Relaxed structures: Pm-3m KMgH3(100) on Pm-3m SrTiO3(100)

2 cells of KMgH3(100) on 2 of SrTiO3(100), with [01-1] along [011]; the film is strained by −1.8% and −1.8% in the plane and +1.0% along its normal. The learned potential PET-MAD placed the film on the substrate, for up to three pairs of terminations. DFT then relaxed up to 6 Å on each side of the interface, with the rest of the substrate held and the rest of the film rigid, and the same atoms of each slab alone.

The interface (30 H, 10 K, 10 Mg, 30 O, 10 Sr and 10 Ti atoms), relaxed in r2SCAN+rVV10:
100
Lattice="3.902 3.902 0 -3.902 3.902 0 0 0 53.76" pbc="T T F"
O 1.948 1.948 7.088
O 1.948 5.85 7.088
Sr -3.898 3.904 7.297
Sr 0.004 3.904 7.297
O -0.001 1.949 9.034
Ti -1.95 1.952 8.988
Ti 1.952 1.952 8.988
O -1.952 3.9 9.033
O 1.95 3.9 9.033
O -0.001 5.851 9.034
O 1.95 1.949 11
Sr -3.9 3.903 11.042
Sr 0.002 3.903 11.042
O 1.95 5.851 11
Ti -1.951 1.951 12.935
O 0 1.951 12.935
Ti 1.951 1.951 12.935
O -1.951 3.902 12.935
O 1.951 3.902 12.935
O 0 5.853 12.935
Sr 0 0 14.886
O -1.951 1.951 14.886
O 1.951 1.951 14.886
Sr 0 3.902 14.886
Ti -1.951 1.951 16.837
O 0 1.951 16.837
Ti 1.951 1.951 16.837
O -1.951 3.902 16.837
O 1.951 3.902 16.837
O 0 5.853 16.837
Sr 0 0 18.788
O -1.951 1.951 18.788
O 1.951 1.951 18.788
Sr 0 3.902 18.788
O 0.01 2.082 20.724
O -2.046 3.912 20.731
O 2.077 3.923 20.743
O 0.021 5.758 20.744
Ti 1.928 5.824 20.685
Ti 1.918 1.922 20.766
O -1.911 1.988 22.671
O 1.962 1.965 22.693
Sr -0.017 3.884 22.736
Sr -0.03 7.768 22.783
Ti 1.905 5.805 24.473
O 1.968 3.96 24.614
O 0.062 5.88 24.614
Ti 1.883 1.883 24.671
O 0.03 1.994 24.664
O -1.893 3.93 24.66
K 0.044 3.945 26.599
H -1.89 5.911 26.564
Mg -1.872 5.927 28.519
H 0.042 2.062 28.612
H -1.84 3.941 28.613
H 1.997 4.012 28.593
H 0.114 5.892 28.591
Mg -1.875 2.023 28.81
K -3.82 3.98 30.58
K 0.081 3.979 30.621
H -1.866 5.935 30.594
H -1.875 2.026 30.686
Mg -1.868 2.033 32.634
H 0.083 2.033 32.634
H -1.868 3.983 32.634
H 2.034 3.983 32.634
Mg -1.868 5.934 32.634
H 0.083 5.934 32.634
H -1.868 2.033 34.64
K -3.819 3.983 34.64
K 0.083 3.983 34.64
H -1.868 5.934 34.64
Mg -1.868 2.033 36.647
H 0.083 2.033 36.647
H -1.868 3.983 36.647
H 2.034 3.983 36.647
Mg -1.868 5.934 36.647
H 0.083 5.934 36.647
H -1.868 2.033 38.653
K -3.819 3.983 38.653
K 0.083 3.983 38.653
H -1.868 5.934 38.653
Mg -1.868 2.033 40.659
H 0.083 2.033 40.659
H -1.868 3.983 40.659
H 2.034 3.983 40.659
Mg -1.868 5.934 40.659
H 0.083 5.934 40.659
H 2.03 2.031 42.588
H -1.871 2.032 42.689
K -3.818 3.982 42.67
K 0.078 3.982 42.7
Mg -1.869 5.933 44.458
H 0.134 1.983 44.678
H 2.082 3.928 44.677
H -1.918 4.032 44.676
H 0.026 5.986 44.68
Mg -1.869 2.028 44.831
H -1.869 2.031 46.716
K -3.818 3.983 46.678

The strained slab of Pm-3m KMgH3(100) alone (30 H, 10 K and 10 Mg atoms), relaxed in r2SCAN+rVV10:
50
Lattice="3.902 3.902 0 -3.902 3.902 0 0 0 33.6" pbc="T T F"
H 2.043 2.044 6.703
K 0.097 3.999 6.758
Mg 2.048 2.049 8.605
H 0.046 2.095 8.745
H -1.807 3.949 8.747
H 2.001 4.05 8.747
H 0.148 5.904 8.745
Mg -1.854 2.049 8.989
K 0.098 0.099 10.743
H 2.048 2.049 10.742
K 0.096 4 10.778
H -1.855 2.05 10.854
Mg -1.853 2.05 12.793
H 0.098 2.05 12.793
Mg 2.049 2.05 12.793
H -1.853 4.001 12.793
H 2.049 4.001 12.793
H 0.098 5.952 12.793
K 0.098 0.099 14.799
H -1.853 2.05 14.799
H 2.049 2.05 14.799
K 0.098 4.001 14.799
Mg -1.853 2.05 16.805
H 0.098 2.05 16.805
Mg 2.049 2.05 16.805
H -1.853 4.001 16.805
H 2.049 4.001 16.805
H 0.098 5.952 16.805
K 0.098 0.099 18.812
H -1.853 2.05 18.812
H 2.049 2.05 18.812
K 0.098 4.001 18.812
Mg -1.853 2.05 20.818
H 0.098 2.05 20.818
Mg 2.049 2.05 20.818
H -1.853 4.001 20.818
H 2.049 4.001 20.818
H 0.098 5.952 20.818
H 2.045 2.049 22.747
K 0.099 0.098 22.828
H -1.856 2.05 22.848
K 0.093 3.999 22.859
Mg 2.048 2.048 24.617
H 0.149 2 24.837
H 2.097 3.945 24.836
H -1.903 4.05 24.834
H 0.041 6.003 24.838
Mg -1.854 2.046 24.99
K 0.098 0.098 26.837
H -1.854 2.049 26.874

The interface (30 H, 10 K, 10 Mg, 30 O, 10 Sr and 10 Ti atoms), relaxed in r2SCAN+rVV10:
100
Lattice="3.902 3.902 0 -3.902 3.902 0 0 0 53.76" pbc="T T F"
O 0.046 1.98 6.832
O -1.913 3.937 6.826
O 1.989 3.937 6.826
O 0.046 5.881 6.832
Ti 1.89 1.905 6.92
Ti 1.89 5.806 6.92
Sr -0.035 3.886 8.66
Sr 3.867 3.886 8.66
O -1.932 1.957 8.76
O -1.932 5.859 8.76
Ti 1.908 1.948 10.728
O 0.022 1.952 10.711
O -1.923 3.902 10.711
O 1.979 3.902 10.711
Ti 1.908 5.85 10.728
O 0.022 5.854 10.711
Sr 0 0 12.65
O -1.951 1.951 12.65
O 1.951 1.951 12.65
Sr 0 3.902 12.65
Ti -1.951 1.951 14.601
O 0 1.951 14.601
Ti 1.951 1.951 14.601
O -1.951 3.902 14.601
O 1.951 3.902 14.601
O 0 5.853 14.601
Sr 0 0 16.552
O -1.951 1.951 16.552
O 1.951 1.951 16.552
Sr 0 3.902 16.552
Ti -1.951 1.951 18.503
O 0 1.951 18.503
Ti 1.951 1.951 18.503
O -1.951 3.902 18.503
O 1.951 3.902 18.503
O 0 5.853 18.503
Sr -0.002 0.005 20.412
O -1.946 1.952 20.45
O 1.948 1.954 20.44
Sr -0.001 3.905 20.392
Ti -1.955 1.963 22.426
O -0.004 1.974 22.408
O -1.959 3.902 22.398
O 1.96 3.913 22.405
O 0.006 5.841 22.391
Ti 1.949 1.961 22.454
Sr -0.001 3.918 24.086
Sr -0.006 0.013 24.218
O -1.936 5.851 24.331
O -1.961 1.961 24.381
H 0.001 0.079 26.823
K -1.948 2.033 26.946
Mg 0.008 0.095 28.742
H -0.03 2.096 28.88
H -1.898 3.962 28.884
H 1.911 4.038 28.89
H 0.045 5.904 28.894
Mg 0.005 4 29.122
H 0.008 0.102 30.885
K -1.944 2.05 30.918
K 1.958 2.051 30.878
H 0.006 4 30.992
Mg 0.007 0.1 32.939
H 0.007 2.051 32.939
H -1.944 4.002 32.939
Mg 0.007 4.002 32.939
H 1.958 4.002 32.939
H 0.007 5.953 32.939
H 0.007 0.1 34.945
K -1.944 2.051 34.945
K 1.958 2.051 34.945
H 0.007 4.002 34.945
Mg 0.007 0.1 36.951
H 0.007 2.051 36.951
H -1.944 4.002 36.951
Mg 0.007 4.002 36.951
H 1.958 4.002 36.951
H 0.007 5.953 36.951
H 0.007 0.1 38.958
K -1.944 2.051 38.958
K 1.958 2.051 38.958
H 0.007 4.002 38.958
Mg 0.007 0.1 40.964
H 0.007 2.051 40.964
H -1.944 4.002 40.964
Mg 0.007 4.002 40.964
H 1.958 4.002 40.964
H 0.007 5.953 40.964
H 0.003 0.099 42.893
K -1.948 2.05 43.005
K 1.959 2.05 42.974
H 0.004 4.002 42.994
Mg 0.007 0.099 44.763
H 0.055 1.996 44.982
H 2.009 3.953 44.983
H -2.001 4.054 44.984
H -0.043 6.002 44.98
Mg 0.006 3.998 45.136
K 1.959 2.05 46.982
H 0.006 4.001 47.02
